Relaxed structures: P-6m2 WN(10-10) on R-3m NaInSe2(10-14)

4 cells of WN(10-10) on 1 of NaInSe2(10-14), with [1-21-3] along [1-210]; the film is strained by +2.4% and −2.0% in the plane and +0.2% along its normal. The learned potential PET-MAD placed the film on the substrate, for up to three pairs of terminations. DFT then relaxed up to 6 Å on each side of the interface, with the rest of the substrate held and the rest of the film rigid, and the same atoms of each slab alone.

The interface (8 In, 20 N, 8 Na, 16 Se and 20 W atoms), relaxed in r2SCAN+rVV10:
72
Lattice="3.9795 0 0 0 8.2879 0 0 0 48" pbc="T T F"
Se 0.006 5.413 7.152
Na 1.995 3.137 7.365
Se 3.978 0.827 7.481
In 1.994 7.156 7.65
In 0.001 0.967 10.243
Na 0 5.081 10.184
Se 1.99 2.865 10.349
Se 1.989 7.309 10.3
Se 0 0.954 13.031
In 1.99 2.878 13.13
Na 1.99 7.022 13.13
Se 0 4.801 13.229
Se 1.99 2.865 15.899
Na 0 0.645 15.998
In 0 4.789 15.998
Se 1.99 6.712 16.097
Se 0 4.776 18.767
Na 1.99 2.556 18.866
In 1.99 6.699 18.866
Se 0 0.335 18.965
Se 1.99 6.687 21.636
In 0 0.322 21.735
Na 0 4.466 21.735
Se 1.99 2.246 21.833
Se 0.002 0.343 24.544
In 1.992 2.244 24.618
Se 0.002 4.212 24.599
Na 1.991 6.434 24.679
In 0.003 4.292 27.26
Se 1.997 2.361 27.376
Na 0.004 0.114 27.654
Se 1.988 6.072 27.717
N 3.976 1.987 30.376
N 1.985 4.051 30.394
N 3.975 6.152 30.393
N 1.985 8.238 30.37
W 1.985 6.138 31.027
W 1.985 2.001 31.078
W 3.973 4.072 31.093
W 3.977 8.215 31.103
N 2.973 0.977 32.749
N 0.992 3.026 32.747
N 2.969 5.125 32.733
N 1.004 7.162 32.733
W 0.986 0.96 33.509
W 2.98 3.043 33.508
W 0.986 5.108 33.495
W 2.985 7.18 33.495
N 3.972 1.999 35.157
N 1.982 4.071 35.157
N 3.972 6.143 35.157
N 1.982 8.215 35.157
W 1.984 2.002 35.981
W 3.974 4.074 35.981
W 1.984 6.146 35.981
W 3.974 8.218 35.981
N 2.979 0.965 37.611
N 0.99 3.037 37.611
N 2.979 5.109 37.611
N 0.99 7.181 37.611
W 0.99 0.967 38.458
W 2.979 3.039 38.458
W 0.99 5.111 38.458
W 2.979 7.183 38.458
N 3.972 2.001 40.108
N 1.982 4.073 40.108
N 3.972 6.145 40.108
N 1.982 8.217 40.108
W 1.981 2.004 40.819
W 3.971 4.076 40.819
W 1.981 6.148 40.819
W 3.971 8.22 40.819

The strained slab of P-6m2 WN(10-10) alone (20 N and 20 W atoms), relaxed in r2SCAN+rVV10:
40
Lattice="3.9795 0 0 0 8.2879 0 0 0 24" pbc="T T F"
N 3.974 2.017 6.775
N 1.984 4.088 6.775
N 3.974 6.16 6.775
N 1.984 8.232 6.775
W 1.984 2.015 7.479
W 3.973 4.088 7.479
W 1.983 6.16 7.479
W 3.973 8.232 7.479
N 2.978 0.98 9.136
N 0.989 3.051 9.136
N 2.978 5.123 9.136
N 0.988 7.195 9.136
W 0.988 0.979 9.896
W 2.978 3.051 9.896
W 0.988 5.123 9.896
W 2.978 7.196 9.896
N 3.971 2.014 11.553
N 1.981 4.086 11.553
N 3.971 6.158 11.553
N 1.981 8.23 11.553
W 1.983 2.017 12.377
W 3.973 4.089 12.377
W 1.983 6.161 12.377
W 3.973 8.233 12.377
N 2.978 0.98 14.008
N 0.988 3.052 14.008
N 2.978 5.124 14.008
N 0.988 7.196 14.008
W 0.989 0.982 14.854
W 2.978 3.054 14.854
W 0.989 5.126 14.854
W 2.978 7.198 14.854
N 3.971 2.016 16.504
N 1.981 4.088 16.504
N 3.971 6.16 16.504
N 1.981 8.232 16.504
W 1.98 2.019 17.216
W 3.97 4.091 17.216
W 1.98 6.163 17.216
W 3.97 8.235 17.216
